Relaxed structures from a DFT study of these cases:
- Al vacancy in Al5Mo (R-3c)
- Mo vacancy in Al5Mo (R-3c)
- Al on Mo's site in Al5Mo (R-3c)
- Mo on Al's site in Al5Mo (R-3c)
- Mo on Al's site paired with interstitial Al in Al5Mo (R-3c)

They can include metastable forms and reference structures, such as a clean host or a free molecule. Learned potentials proposed many of the starting structures, and made any amorphous part.

A periodic cell (Al160Mo33), relaxed in r2SCAN:
193
Lattice="9.8071 5.6621 8.7374 -9.8071 5.6621 8.7374 0 -11.3243 8.7374" pbc="T T T"
Al 0.751 1.417 2.194
Al -2.407 1.328 4.181
Al 0.009 -2.854 4.296
Al 2.466 1.409 4.29
Mo 0 -5.663 4.369
Al 0.025 -0.03 4.407
Mo -0.024 2.842 4.396
Al -3.362 2.422 6.256
Al -0.764 -4.269 6.549
Al 1.623 -2.8 6.549
Al -0.838 -1.51 6.519
Al -3.212 -0.145 6.538
Al 1.719 -0.013 6.532
Al -0.844 1.382 6.499
Al 4.084 1.446 6.534
Al 1.635 2.778 6.53
Al -5.645 4.231 6.528
Al 1.605 -5.702 6.553
Al 6.502 2.81 6.567
Al 4.133 4.241 6.552
Al -0.837 4.187 6.7
Al -3.328 4.065 8
Al 0.026 -0.143 8.636
Mo -2.5 1.447 8.576
Al -0.011 -8.493 8.684
Mo 2.443 -7.076 8.738
Al -2.451 -4.258 8.675
Al 2.449 -4.258 8.681
Mo 0.002 -2.857 8.726
Mo -4.901 -2.824 8.733
Mo 4.905 -2.839 8.745
Al -4.887 -0.037 8.668
Al 4.923 -0.014 8.682
Mo 2.511 1.365 8.719
Mo 7.356 1.418 8.746
Al 7.348 4.242 8.671
Al -7.38 4.259 8.67
Al 2.428 4.255 8.673
Mo 4.9 5.658 8.736
Al 0 -5.673 8.801
Al -2.455 -1.433 8.786
Al 2.483 -1.444 8.793
Al 0.187 2.44 8.796
Al -5.112 2.621 8.846
Al 4.897 2.826 8.795
Al -1.469 4.033 9.358
Al -1.579 0.069 10.846
Al -3.872 4.215 10.767
Al -1.616 -8.428 10.922
Al -4.056 -7.114 10.917
Al 0.84 -7.127 10.935
Al -1.69 -5.661 10.925
Al 3.212 -5.672 10.927
Al -4.062 -4.187 10.91
Al 0.831 -4.215 10.933
Al 5.744 -4.207 10.93
Al -6.512 -2.862 10.923
Al -1.6 -2.863 10.906
Al 3.294 -2.887 10.93
Al -4.124 -1.398 10.921
Al 0.779 -1.437 10.925
Al 5.669 -1.425 10.934
Al 3.309 0.027 10.919
Al 8.196 0.037 10.93
Al -6.479 0.073 10.916
Al -3.906 1.416 10.931
Al 5.74 1.368 10.919
Al 3.204 2.837 10.914
Al 8.117 2.812 10.917
Al -8.958 4.285 10.915
Al 0.762 4.259 10.947
Al 5.736 4.284 10.912
Al -6.491 5.592 10.924
Al 3.26 5.613 10.914
Al 8.209 5.567 10.874
Al -4.123 7.056 10.913
Al 0.887 1.323 10.978
Al -6.599 2.829 10.959
Al -1.518 5.784 11.094
Mo -1.506 2.659 11.345
Al 4.9 -5.665 13.046
Al -4.939 -5.647 13.02
Al -7.355 -1.404 13.039
Al -2.442 -1.4 13.027
Al -4.874 2.844 13.031
Al 4.908 2.826 13.037
Al 2.447 7.091 13.028
Al -0.026 -5.671 13.066
Mo -2.445 -4.196 13.062
Mo 2.454 -4.247 13.104
Mo 7.348 -4.24 13.111
Al 2.445 -1.417 13.053
Al 7.351 -1.419 13.053
Mo -4.91 0.006 13.106
Mo -0.017 0.033 13.097
Mo 4.896 0 13.108
Mo -7.348 4.243 13.107
Mo 7.366 4.215 13.083
Mo 2.488 4.266 13.119
Al -4.867 5.629 13.131
Al 4.916 5.66 13.146
Al -2.48 7.131 13.101
Al -2.473 -7.062 13.211
Al 2.448 -7.084 13.156
Al -4.903 -2.815 13.162
Al 0.003 -2.816 13.167
Al 4.898 -2.833 13.169
Al -2.482 1.33 13.245
Al -7.346 1.41 13.165
Al 2.489 1.417 13.178
Al 7.359 1.398 13.154
Al 0.155 2.859 13.177
Mo -2.403 4.255 13.193
Al 0.047 5.681 13.211
Al -3.368 -5.367 15.173
Al 3.983 7.053 15.243
Al 1.607 -5.626 15.264
Al 6.508 -5.612 15.292
Al -0.853 -4.273 15.281
Al 4.062 -4.296 15.283
Al 8.958 -4.288 15.289
Al -5.819 -4.243 15.281
Al -8.15 -2.811 15.284
Al 1.67 -2.845 15.298
Al 6.585 -2.832 15.29
Al -3.208 -2.744 15.283
Al -5.761 -1.36 15.287
Al 4.048 -1.373 15.286
Al 8.959 -1.376 15.291
Al -0.841 -1.345 15.282
Al 6.507 -0.059 15.289
Al -3.319 -0.032 15.325
Al 1.602 -0.043 15.29
Al -5.675 1.428 15.287
Al -0.761 1.443 15.324
Al 4.137 1.408 15.302
Al 6.514 2.815 15.274
Al -3.289 2.883 15.324
Al 1.654 2.878 15.335
Al -5.723 4.208 15.284
Al -0.829 4.212 15.337
Al 4.066 4.189 15.277
Al 1.675 5.648 15.313
Al -3.214 5.677 15.309
Al -0.852 7.124 15.299
Al 1.589 8.454 15.281
Mo 0.111 -5.501 17.446
Al -4.891 -2.819 17.405
Al -0.006 -2.786 17.416
Al 4.903 -2.82 17.403
Al -2.452 1.42 17.438
Al 2.451 1.417 17.427
Al -0.01 5.666 17.43
Mo 9.803 -5.66 17.467
Mo -4.998 -5.582 17.454
Al -2.435 -4.317 17.531
Al -7.39 -4.234 17.536
Al 2.485 -4.219 17.527
Al 7.351 -4.245 17.532
Mo -2.454 -1.392 17.48
Mo 2.454 -1.391 17.472
Mo 7.352 -1.414 17.474
Al -4.916 0.003 17.545
Al -0.002 0.017 17.536
Al 4.902 0.001 17.534
Mo 0 2.842 17.501
Mo 2.415 7.066 17.467
Al -0.01 8.496 17.534
Al -2.454 4.25 17.557
Al 2.456 4.256 17.553
Al 5.637 -4.243 19.629
Al -6.505 -2.802 19.647
Al 3.285 -2.763 19.645
Al 0.812 -4.215 19.659
Al -1.613 -2.755 19.651
Al -4.064 -1.463 19.658
Al 0.836 -1.432 19.661
Al -1.688 0.011 19.667
Al 3.212 0.013 19.654
Al 0.838 1.467 19.663
Al -1.609 2.79 19.673
Al 0.774 4.249 19.666
Al 0.841 7.025 19.659
Mo -4.901 -2.833 21.836
Mo -0.018 -2.815 21.838
Mo 4.856 -2.832 21.783
Al -0.01 0.009 21.786
Mo 2.438 1.43 21.835
Al -2.461 -1.399 21.904
Al 2.434 -1.406 21.901
Al -0.006 2.834 21.902
Al -0.775 -1.408 24.023
Al 1.605 0.047 24.021
